Relaxed crystal structures

Au2O(SO4) (Cmme), relaxed in r2SCAN+rVV10:
{"group": "Cmme", "cell": {"a": 11.488, "b": 9.768, "c": 4.029}, "sites": [["Au", "8m", 0, 0.0954, 0.216], ["S", "4a", 0.25, 0, 0], ["O", "4g", 0, 0.25, 0.5675], ["O", "16o", 0.1775, 0.0909, 0.2122]]}

Au2O(PO4) (P-1), relaxed in r2SCAN+rVV10:
{"group": "P-1", "cell": {"a": 5.078, "b": 6.755, "c": 8.092, "alpha": 74, "beta": 100.3, "gamma": 78.19}, "sites": [["Au", "2i", 0.169, 0.0222, 0.1223], ["Au", "2i", 0.6572, 0.7739, 0.5321], ["P", "2i", 0.9104, 0.6588, 0.2454], ["O", "2i", 0.4686, 0.0421, 0.3285], ["O", "2i", 0.0613, 0.8144, 0.3059], ["O", "2i", 0.7158, 0.7668, 0.0572], ["O", "2i", 0.7342, 0.5931, 0.3778], ["O", "2i", 0.1173, 0.4575, 0.2438]]}

Au2O(CO3) (P-1), relaxed in r2SCAN+rVV10:
{"group": "P-1", "cell": {"a": 4.289, "b": 6.006, "c": 7.59, "alpha": 97.05, "beta": 89.69, "gamma": 98.44}, "sites": [["Au", "2i", 0.8757, 0.0894, 0.1326], ["Au", "1g", 0, 0.5, 0.5], ["Au", "1f", 0.5, 0, 0.5], ["C", "2i", 0.1409, 0.6826, 0.1746], ["O", "2i", 0.6897, 0.2511, 0.3682], ["O", "2i", 0.2119, 0.5282, 0.2637], ["O", "2i", -0.0294, 0.8254, 0.2505], ["O", "2i", 0.2511, 0.6812, 0.0169]]}

Au3O2(CO3) (C2/m), relaxed in r2SCAN+rVV10:
{"group": "C2/m", "cell": {"a": 11.214, "b": 6.044, "c": 8.17, "beta": 111.88}, "sites": [["Au", "4i", 0.0431, 0, 0.6629], ["Au", "4g", 0, 0.2497, 0], ["Au", "4i", 0.6275, 0, 0.7288], ["C", "4i", 0.7664, 0, 0.495], ["O", "4i", 0.0981, 0, 0.9452], ["O", "4i", 0.6021, 0, 0.957], ["O", "4i", 0.6529, 0, 0.4944], ["O", "4i", 0.7778, 0, 0.3439], ["O", "4i", 0.8607, 0, 0.6471]]}

Au3O2(CO3) (P-1), relaxed in r2SCAN+rVV10:
{"group": "P-1", "cell": {"a": 5.795, "b": 6.094, "c": 7.986, "alpha": 80.23, "beta": 70.65, "gamma": 70.91}, "sites": [["Au", "2i", 0.0002, 0.251, 0.4963], ["Au", "2i", 0.4223, 0.4646, 0.1632], ["Au", "2i", 0.4699, 0.1062, 0.7698], ["C", "2i", 0.039, 0.7362, 0.9918], ["O", "2i", 0.0727, 0.6376, 0.1427], ["O", "2i", 0.1846, 0.137, 0.0066], ["O", "2i", 0.2127, 0.7116, 0.8402], ["O", "2i", 0.2502, 0.9318, 0.4593], ["O", "2i", 0.2532, 0.4326, 0.4465]]}

Au2O2(NO3) (C2/m), relaxed in r2SCAN+rVV10:
{"group": "C2/m", "cell": {"a": 10.361, "b": 6.003, "c": 8.445, "beta": 109.11}, "sites": [["Au", "4i", 0.0305, 0, 0.6561], ["Au", "4g", 0, 0.2542, 0], ["N", "4i", 0.7348, 0, 0.4662], ["O", "4i", 0.0879, 0, 0.9175], ["O", "4i", 0.5799, 0, 0.911], ["O", "4i", 0.6163, 0, 0.4546], ["O", "4i", 0.7686, 0, 0.3324], ["O", "4i", 0.825, 0, 0.6161]]}

Au2O(BO3) (C2/m), relaxed in r2SCAN+rVV10:
{"group": "C2/m", "cell": {"a": 9.892, "b": 6.062, "c": 8.493, "beta": 114.4}, "sites": [["Au", "4i", 0.0365, 0, 0.3777], ["Au", "4g", 0, 0.2468, 0], ["B", "4i", 0.7293, 0, 0.2876], ["O", "4i", 0.0943, 0, 0.1625], ["O", "4i", 0.5734, 0, 0.1702], ["O", "4i", 0.7522, 0, 0.4543], ["O", "4i", 0.825, 0, 0.2112]]}
